Relaxed surfaces of OsSSe (Pmn21)

Miller indices refer to the conventional cell with roughly a = 3.7 Å, b = 4.7 Å, c = 5.8 Å. A slab's termination, or an adsorbate's site, needn't be the most stable one. Unless it was free, the lattice is the bulk crystal's, which may come from another functional.

A (110) slab (10 Os, 10 S and 10 Se atoms), relaxed in r2SCAN:
30
Lattice="5.8186 0 0 0 6.0154 0 0 0 27.2942" pbc="T T F"
Se 3.617 2.244 7.19
S 5.044 5.293 7.319
Os 2.98 4.474 7.9
Os 5.74 1.338 7.987
S 2.149 0.656 8.401
Se 0.723 3.665 8.35
S 5.057 1.475 10.098
Se 3.635 4.457 10.131
Os 2.924 0.691 10.69
Os 5.816 3.566 10.766
Se 0.728 5.864 11.344
S 2.151 2.85 11.354
Se 3.637 0.703 13.025
S 5.077 3.709 13.017
Os 2.919 2.979 13.604
Os 0.01 5.861 13.69
Se 0.728 2.122 14.269
S 2.167 5.131 14.277
S 5.061 5.99 15.94
Se 3.637 2.976 15.95
Os 2.907 5.273 16.529
Os 0.015 2.134 16.605
S 2.148 1.35 17.196
Se 0.726 4.383 17.164
S 5.058 2.169 18.893
Se 3.632 5.175 18.944
Os 2.831 1.487 19.307
Os 0.07 4.366 19.395
S 2.135 3.547 19.975
Se 0.708 0.58 20.104

A (010) slab (6 Os, 6 S and 6 Se atoms), relaxed in r2SCAN:
18
Lattice="3.7078 0 0 0 5.8186 0 0 0 28.9592" pbc="T T F"
Se 1.854 5.539 7.043
Os 0 5.672 8.644
S 0 3.673 9.56
S 1.854 0.711 9.847
Os 1.854 2.867 10.806
Se 1.854 5.041 11.944
Se 0 2.13 12.261
Os 0 5.757 13.373
S 0 3.61 14.307
S 1.854 0.7 14.653
Os 1.854 2.847 15.586
Se 1.854 5.039 16.698
Se 0 2.132 17.015
Os 0 5.776 18.153
S 0 3.62 19.112
S 1.854 0.764 19.399
Os 1.854 2.762 20.315
Se 0 2.629 21.916

A (011) slab (8 Os, 8 S and 8 Se atoms), relaxed in r2SCAN with the first 10 atoms held:
24
Lattice="3.7078 0 0 0 7.5029 0 0 0 28.445" pbc="T T F"
Se 1.854 5.31 11.785
Os 1.854 2.931 12.34
Os 0 6.773 12.452
S 1.854 0.668 12.983
Se 0 3.287 13.908
S 0 5.685 14.537
Se 1.854 0.798 15.459
Os 1.854 5.921 16.014
Os 0 2.261 16.125
S 1.854 3.659 16.656
S 0 6.531 7.398
Se 1.854 2.314 7.988
Os 1.854 7.332 8.596
Os 0 3.768 8.887
S 1.854 5.1 9.379
Se 0 0.27 10.218
S 0 2.701 10.843
Se 0 6.29 17.559
S 0 1.235 18.245
Se 1.854 3.827 19.131
Os 1.854 1.41 19.73
Os 0 5.32 19.695
S 1.854 6.675 20.198
Se 0 2.175 21.233

A (021) slab (10 Os, 10 S and 10 Se atoms), relaxed in r2SCAN with the first 13 atoms held:
30
Lattice="3.7078 0 0 0 12.5644 0 0 0 26.7866" pbc="T T F"
Os 1.854 0.402 11.412
S 1.854 10.615 11.365
Se 1.854 2.84 11.577
S 0 7.783 12.125
Os 0 4.044 12.642
Se 0 0.284 13.016
S 1.854 5.226 13.559
Os 1.854 7.577 13.606
Se 1.854 10.015 13.771
S 0 2.394 14.318
Os 0 11.219 14.836
Se 0 7.459 15.209
S 1.854 12.401 15.752
Se 1.854 1.846 6.824
S 0 5.044 7.797
Os 0 2.434 8.323
Os 1.854 5.648 9.211
Se 1.854 8.227 9.269
S 1.854 3.382 9.351
S 0 0.719 9.881
Os 0 9.334 10.565
Se 0 5.675 10.831
Os 1.854 2.121 15.841
Se 1.854 4.619 15.991
S 0 9.604 16.546
Os 0 5.907 16.947
Se 0 2.378 17.473
S 1.854 7.028 17.863
Os 1.854 9.25 18.022
Se 0 9.778 19.513
